Relaxed structures from a DFT study of CO adsorbed on hydroxylated monoclinic HfO2(001), with 7.6 bridging OH per nm²

They can include metastable forms and reference structures, such as a clean host or a free molecule. Learned potentials proposed many of the starting structures, and made any amorphous part.

A slab (CH16Hf32O73), relaxed in r2SCAN+rVV10 with the first 36 atoms held:
122
Lattice="10.179 0 0 0 10.3684 0 0 0 28" pbc="T T F"
H 3.292 1.962 5
H 8.381 1.962 5.001
H 3.289 7.146 5
H 8.379 7.145 5
O 3.831 1.323 5.473
O 8.92 1.323 5.473
O 3.829 6.508 5.472
O 8.919 6.507 5.472
H 0.565 0.193 5.641
H 5.654 0.192 5.641
H 0.564 5.377 5.64
H 5.653 5.374 5.643
O 4.339 3.885 5.775
O 9.429 3.885 5.775
O 4.34 9.069 5.774
O 9.429 9.069 5.774
O 1.188 0.791 6.1
O 6.277 0.791 6.099
O 1.187 5.975 6.099
O 6.276 5.973 6.1
Hf 2.993 4.966 6.691
Hf 8.083 4.966 6.691
Hf 2.994 10.15 6.691
Hf 8.083 10.15 6.691
Hf 5.069 2.405 6.925
Hf 10.159 2.406 6.925
Hf 5.069 7.59 6.924
Hf 10.158 7.59 6.924
O 1.733 3.438 7.218
O 6.823 3.437 7.218
O 1.733 8.621 7.218
O 6.823 8.621 7.218
O 3.591 1.225 8.029
O 8.681 1.225 8.029
O 3.591 6.409 8.028
O 8.681 6.409 8.028
O 4.037 3.888 8.312
O 9.122 3.887 8.315
O 4.035 9.071 8.31
O 9.123 9.072 8.311
O 0.814 1.646 8.837
O 5.904 1.644 8.834
O 0.812 6.831 8.836
O 5.905 6.827 8.836
Hf 2.465 2.771 9.202
Hf 7.549 2.773 9.205
Hf 2.463 7.955 9.2
Hf 7.553 7.956 9.203
Hf 4.698 0.217 9.654
Hf 9.787 0.219 9.655
Hf 4.705 5.4 9.658
Hf 9.789 5.402 9.655
O 1.303 4.265 9.936
O 1.298 9.447 9.94
O 6.387 9.442 9.945
O 6.39 4.258 9.957
O 3.131 1.327 10.596
O 8.216 1.33 10.598
O 3.133 6.511 10.596
O 8.217 6.511 10.602
O 3.628 3.836 10.875
O 8.713 3.844 10.886
O 3.619 9.023 10.871
O 8.709 9.023 10.875
O 0.353 0.898 11.537
O 5.454 0.903 11.53
O 0.361 6.08 11.531
O 5.451 6.083 11.543
Hf 2.055 4.943 11.813
Hf 7.153 4.952 11.838
Hf 2.052 10.132 11.814
Hf 7.147 10.133 11.816
Hf 4.297 2.399 12.271
Hf 9.375 2.407 12.275
Hf 4.275 7.58 12.266
Hf 9.376 7.576 12.271
O 0.88 3.482 12.597
O 5.968 3.496 12.631
O 0.86 8.685 12.612
O 5.941 8.695 12.621
O 2.724 1.277 13.165
O 7.801 1.281 13.173
O 2.696 6.46 13.166
O 7.798 6.476 13.185
O 3.18 3.944 13.432
O 3.165 9.129 13.431
O 8.264 9.127 13.439
O 8.277 3.962 13.473
O 5.013 1.746 14.276
O 10.09 1.76 14.26
O 10.077 6.948 14.257
O 4.961 6.96 14.261
Hf 1.687 2.747 14.522
Hf 1.671 7.944 14.535
Hf 6.741 7.94 14.522
Hf 6.773 2.768 14.554
Hf 3.747 0.205 14.787
Hf 8.851 0.21 14.766
Hf 3.731 5.396 14.788
Hf 8.825 5.431 14.86
O 0.492 4.363 15.27
O 5.556 4.397 15.315
O 0.512 9.611 15.298
O 5.567 9.591 15.363
O 2.396 1.28 15.714
O 7.498 1.269 15.725
H 6.181 5.073 15.683
O 7.301 6.408 15.691
O 2.372 6.469 15.717
H 1.133 10.236 15.73
H 6.21 10.271 15.665
H 1.093 4.964 15.754
O 8.065 8.96 15.92
O 2.912 3.839 15.991
O 8.006 3.837 16.035
O 2.928 9.017 15.987
H 3.458 3.196 16.449
H 8.566 3.174 16.448
H 3.463 8.367 16.447
H 7.822 9.011 16.846
C 9.485 6.377 17.099
O 9.518 6.907 18.09

A slab (CH16Hf32O73), relaxed in r2SCAN+rVV10 with the first 36 atoms held:
122
Lattice="10.179 0 0 0 10.3684 0 0 0 28" pbc="T T F"
H 3.292 1.962 5
H 8.381 1.962 5.001
H 3.289 7.146 5
H 8.379 7.145 5
O 3.831 1.323 5.473
O 8.92 1.323 5.473
O 3.829 6.508 5.472
O 8.919 6.507 5.472
H 0.565 0.193 5.641
H 5.654 0.192 5.641
H 0.564 5.377 5.64
H 5.653 5.374 5.643
O 4.339 3.885 5.775
O 9.429 3.885 5.775
O 4.34 9.069 5.774
O 9.429 9.069 5.774
O 1.188 0.791 6.1
O 6.277 0.791 6.099
O 1.187 5.975 6.099
O 6.276 5.973 6.1
Hf 2.993 4.966 6.691
Hf 8.083 4.966 6.691
Hf 2.994 10.15 6.691
Hf 8.083 10.15 6.691
Hf 5.069 2.405 6.925
Hf 10.159 2.406 6.925
Hf 5.069 7.59 6.924
Hf 10.158 7.59 6.924
O 1.733 3.438 7.218
O 6.823 3.437 7.218
O 1.733 8.621 7.218
O 6.823 8.621 7.218
O 3.591 1.225 8.029
O 8.681 1.225 8.029
O 3.591 6.409 8.028
O 8.681 6.409 8.028
O 4.032 3.888 8.315
O 9.126 3.888 8.311
O 4.033 9.071 8.311
O 9.124 9.071 8.31
O 0.815 1.644 8.834
O 5.904 1.644 8.835
O 0.816 6.827 8.835
O 5.902 6.83 8.836
Hf 2.461 2.774 9.205
Hf 7.553 2.772 9.201
Hf 2.463 7.956 9.203
Hf 7.553 7.954 9.201
Hf 4.698 0.218 9.654
Hf 9.788 0.217 9.653
Hf 4.699 5.403 9.656
Hf 9.794 5.4 9.658
O 6.392 4.267 9.937
O 1.296 9.441 9.946
O 6.386 9.441 9.944
O 1.302 4.26 9.955
O 3.128 1.329 10.598
O 8.219 1.326 10.594
O 3.128 6.512 10.602
O 8.222 6.51 10.598
O 3.624 3.842 10.886
O 8.716 3.837 10.873
O 3.62 9.021 10.875
O 8.709 9.022 10.873
O 0.364 0.905 11.529
O 5.445 0.896 11.531
O 0.364 6.085 11.54
O 5.448 6.083 11.539
Hf 7.143 4.943 11.815
Hf 2.066 4.954 11.836
Hf 2.055 10.133 11.817
Hf 7.141 10.13 11.814
Hf 4.286 2.4 12.273
Hf 9.387 2.402 12.267
Hf 4.282 7.582 12.275
Hf 9.367 7.579 12.269
O 0.876 3.504 12.627
O 5.971 3.474 12.591
O 0.846 8.698 12.624
O 5.943 8.694 12.629
O 2.707 1.284 13.172
O 7.817 1.274 13.161
O 2.711 6.472 13.186
O 7.786 6.462 13.17
O 8.271 3.946 13.43
O 3.163 9.135 13.433
O 8.255 9.128 13.435
O 3.191 3.958 13.47
O 5.013 1.735 14.254
O 10.096 1.759 14.272
O 4.984 6.957 14.277
O 10.061 6.951 14.266
Hf 6.784 2.734 14.515
Hf 1.68 2.773 14.549
Hf 1.654 7.949 14.531
Hf 6.764 7.944 14.542
Hf 3.746 0.215 14.782
Hf 8.844 0.207 14.783
Hf 8.822 5.395 14.789
Hf 3.747 5.423 14.851
O 5.596 4.36 15.242
O 0.471 4.406 15.325
O 0.483 9.588 15.347
O 5.562 9.572 15.355
O 2.414 1.302 15.72
O 7.492 1.272 15.71
H 6.197 4.96 15.726
H 1.091 5.059 15.725
O 2.278 6.451 15.709
O 7.461 6.465 15.721
H 1.106 10.194 15.797
H 6.19 10.187 15.789
O 8.005 3.832 15.986
O 2.915 3.85 16.037
O 2.912 9.023 15.981
O 8.015 9.02 15.988
H 3.443 3.169 16.46
H 8.545 3.192 16.455
H 3.471 8.422 16.476
H 8.552 8.376 16.455
C 4.438 6.121 17.202
O 4.465 6.454 18.275

A slab (CH16Hf32O73), relaxed in r2SCAN+rVV10 with the first 36 atoms held:
122
Lattice="10.179 0 0 0 10.3684 0 0 0 28" pbc="T T F"
H 3.292 1.962 5
H 8.381 1.962 5.001
H 3.289 7.146 5
H 8.379 7.145 5
O 3.831 1.323 5.473
O 8.92 1.323 5.473
O 3.829 6.508 5.472
O 8.919 6.507 5.472
H 0.565 0.193 5.641
H 5.654 0.192 5.641
H 0.564 5.377 5.64
H 5.653 5.374 5.643
O 4.339 3.885 5.775
O 9.429 3.885 5.775
O 4.34 9.069 5.774
O 9.429 9.069 5.774
O 1.188 0.791 6.1
O 6.277 0.791 6.099
O 1.187 5.975 6.099
O 6.276 5.973 6.1
Hf 2.993 4.966 6.691
Hf 8.083 4.966 6.691
Hf 2.994 10.15 6.691
Hf 8.083 10.15 6.691
Hf 5.069 2.405 6.925
Hf 10.159 2.406 6.925
Hf 5.069 7.59 6.924
Hf 10.158 7.59 6.924
O 1.733 3.438 7.218
O 6.823 3.437 7.218
O 1.733 8.621 7.218
O 6.823 8.621 7.218
O 3.591 1.225 8.029
O 8.681 1.225 8.029
O 3.591 6.409 8.028
O 8.681 6.409 8.028
O 4.034 3.887 8.311
O 9.123 3.887 8.311
O 4.036 9.072 8.311
O 9.122 9.072 8.315
O 0.813 1.646 8.837
O 5.905 1.642 8.835
O 0.814 6.829 8.835
O 5.904 6.828 8.834
Hf 2.464 2.77 9.201
Hf 7.553 2.772 9.203
Hf 2.463 7.956 9.201
Hf 7.55 7.957 9.205
Hf 4.705 0.215 9.658
Hf 9.788 0.218 9.656
Hf 4.698 5.402 9.653
Hf 9.788 5.402 9.654
O 1.296 4.257 9.944
O 6.386 4.257 9.946
O 1.302 9.451 9.937
O 6.391 9.444 9.954
O 3.132 1.325 10.598
O 8.217 1.327 10.602
O 3.129 6.51 10.594
O 8.217 6.513 10.597
O 3.619 3.837 10.873
O 8.71 3.837 10.875
O 3.627 9.021 10.872
O 8.713 9.026 10.885
O 0.358 0.899 11.539
O 5.453 0.901 11.541
O 0.356 6.08 11.531
O 5.453 6.089 11.529
Hf 2.051 4.946 11.814
Hf 7.144 4.949 11.817
Hf 2.053 10.127 11.815
Hf 7.155 10.137 11.836
Hf 4.277 2.394 12.269
Hf 9.372 2.398 12.276
Hf 4.298 7.586 12.267
Hf 9.375 7.584 12.273
O 0.853 3.51 12.629
O 5.936 3.513 12.624
O 0.881 8.658 12.591
O 5.966 8.688 12.626
O 2.696 1.277 13.171
O 7.801 1.288 13.186
O 2.728 6.458 13.161
O 7.797 6.468 13.172
O 3.165 3.943 13.435
O 8.252 3.95 13.432
O 3.181 9.13 13.429
O 8.28 9.141 13.47
O 4.971 1.767 14.266
O 10.074 1.773 14.278
O 5.006 6.943 14.271
O 10.102 6.919 14.254
Hf 1.675 2.759 14.542
Hf 6.744 2.764 14.532
Hf 1.694 7.918 14.515
Hf 6.769 7.957 14.549
Hf 3.732 0.21 14.789
Hf 3.755 5.391 14.784
Hf 8.835 5.399 14.782
Hf 8.837 0.238 14.851
O 0.506 9.543 15.242
O 5.572 4.404 15.347
O 5.561 9.591 15.324
O 0.473 4.387 15.356
O 2.373 1.281 15.721
O 7.368 1.267 15.709
O 2.402 6.457 15.71
O 7.503 6.485 15.72
H 1.106 10.142 15.729
H 6.181 10.244 15.723
H 1.1 5.002 15.79
H 6.196 5.01 15.797
O 2.925 3.837 15.989
O 8.002 3.838 15.982
O 2.915 9.016 15.986
O 8.004 9.034 16.037
H 3.462 3.192 16.455
H 8.566 3.235 16.468
H 3.455 8.376 16.455
H 8.533 8.352 16.459
C 9.514 0.927 17.206
O 9.525 1.248 18.283

A slab (CH16Hf32O73), relaxed in r2SCAN+rVV10 with the first 36 atoms held:
122
Lattice="10.179 0 0 0 10.3684 0 0 0 28" pbc="T T F"
H 3.292 1.962 5
H 8.381 1.962 5.001
H 3.289 7.146 5
H 8.379 7.145 5
O 3.831 1.323 5.473
O 8.92 1.323 5.473
O 3.829 6.508 5.472
O 8.919 6.507 5.472
H 0.565 0.193 5.641
H 5.654 0.192 5.641
H 0.564 5.377 5.64
H 5.653 5.374 5.643
O 4.339 3.885 5.775
O 9.429 3.885 5.775
O 4.34 9.069 5.774
O 9.429 9.069 5.774
O 1.188 0.791 6.1
O 6.277 0.791 6.099
O 1.187 5.975 6.099
O 6.276 5.973 6.1
Hf 2.993 4.966 6.691
Hf 8.083 4.966 6.691
Hf 2.994 10.15 6.691
Hf 8.083 10.15 6.691
Hf 5.069 2.405 6.925
Hf 10.159 2.406 6.925
Hf 5.069 7.59 6.924
Hf 10.158 7.59 6.924
O 1.733 3.438 7.218
O 6.823 3.437 7.218
O 1.733 8.621 7.218
O 6.823 8.621 7.218
O 3.591 1.225 8.029
O 8.681 1.225 8.029
O 3.591 6.409 8.028
O 8.681 6.409 8.028
O 4.036 3.887 8.311
O 9.122 3.888 8.315
O 4.034 9.071 8.31
O 9.123 9.071 8.311
O 0.815 1.645 8.835
O 5.904 1.643 8.834
O 0.812 6.83 8.837
O 5.905 6.827 8.835
Hf 2.464 2.772 9.201
Hf 7.55 2.773 9.205
Hf 2.463 7.954 9.2
Hf 7.553 7.955 9.203
Hf 4.698 0.217 9.653
Hf 9.788 0.218 9.654
Hf 4.705 5.4 9.658
Hf 9.788 5.402 9.656
O 1.302 4.267 9.937
O 1.296 9.441 9.944
O 6.386 9.441 9.946
O 6.391 4.26 9.954
O 3.13 1.326 10.594
O 8.217 1.329 10.598
O 3.132 6.51 10.598
O 8.217 6.512 10.602
O 3.627 3.837 10.873
O 8.713 3.842 10.886
O 3.619 9.022 10.873
O 8.71 9.021 10.875
O 0.356 0.896 11.531
O 5.454 0.905 11.529
O 0.358 6.083 11.539
O 5.453 6.085 11.54
Hf 2.053 4.942 11.815
Hf 7.155 4.953 11.836
Hf 2.051 10.13 11.814
Hf 7.145 10.133 11.817
Hf 4.298 2.402 12.267
Hf 9.375 2.4 12.273
Hf 4.278 7.578 12.269
Hf 9.372 7.582 12.276
O 0.882 3.473 12.591
O 5.966 3.503 12.627
O 0.854 8.694 12.629
O 5.936 8.698 12.624
O 2.728 1.274 13.161
O 7.797 1.284 13.172
O 2.696 6.462 13.17
O 7.801 6.472 13.186
O 3.181 3.946 13.43
O 3.165 9.128 13.435
O 8.252 9.134 13.433
O 8.281 3.957 13.47
O 10.103 1.735 14.254
O 5.007 1.758 14.272
O 4.971 6.951 14.266
O 10.074 6.957 14.277
Hf 1.694 2.733 14.515
Hf 6.77 2.773 14.549
Hf 1.675 7.943 14.542
Hf 6.744 7.948 14.532
Hf 3.755 0.207 14.783
Hf 8.836 0.215 14.782
Hf 3.733 5.394 14.789
Hf 8.837 5.423 14.851
O 0.507 4.36 15.241
O 5.561 4.406 15.325
O 5.572 9.588 15.348
O 0.473 9.572 15.355
O 2.402 1.272 15.71
O 7.503 1.301 15.72
H 1.108 4.961 15.724
H 6.181 5.06 15.724
O 2.372 6.464 15.72
O 7.368 6.451 15.708
H 1.101 10.187 15.789
H 6.196 10.193 15.798
O 2.916 3.831 15.986
O 8.005 3.85 16.037
O 2.925 9.02 15.988
O 8.002 9.022 15.982
H 3.456 3.192 16.454
H 8.534 3.168 16.46
H 3.463 8.376 16.455
H 8.563 8.419 16.471
C 9.53 6.109 17.206
O 9.559 6.423 18.285
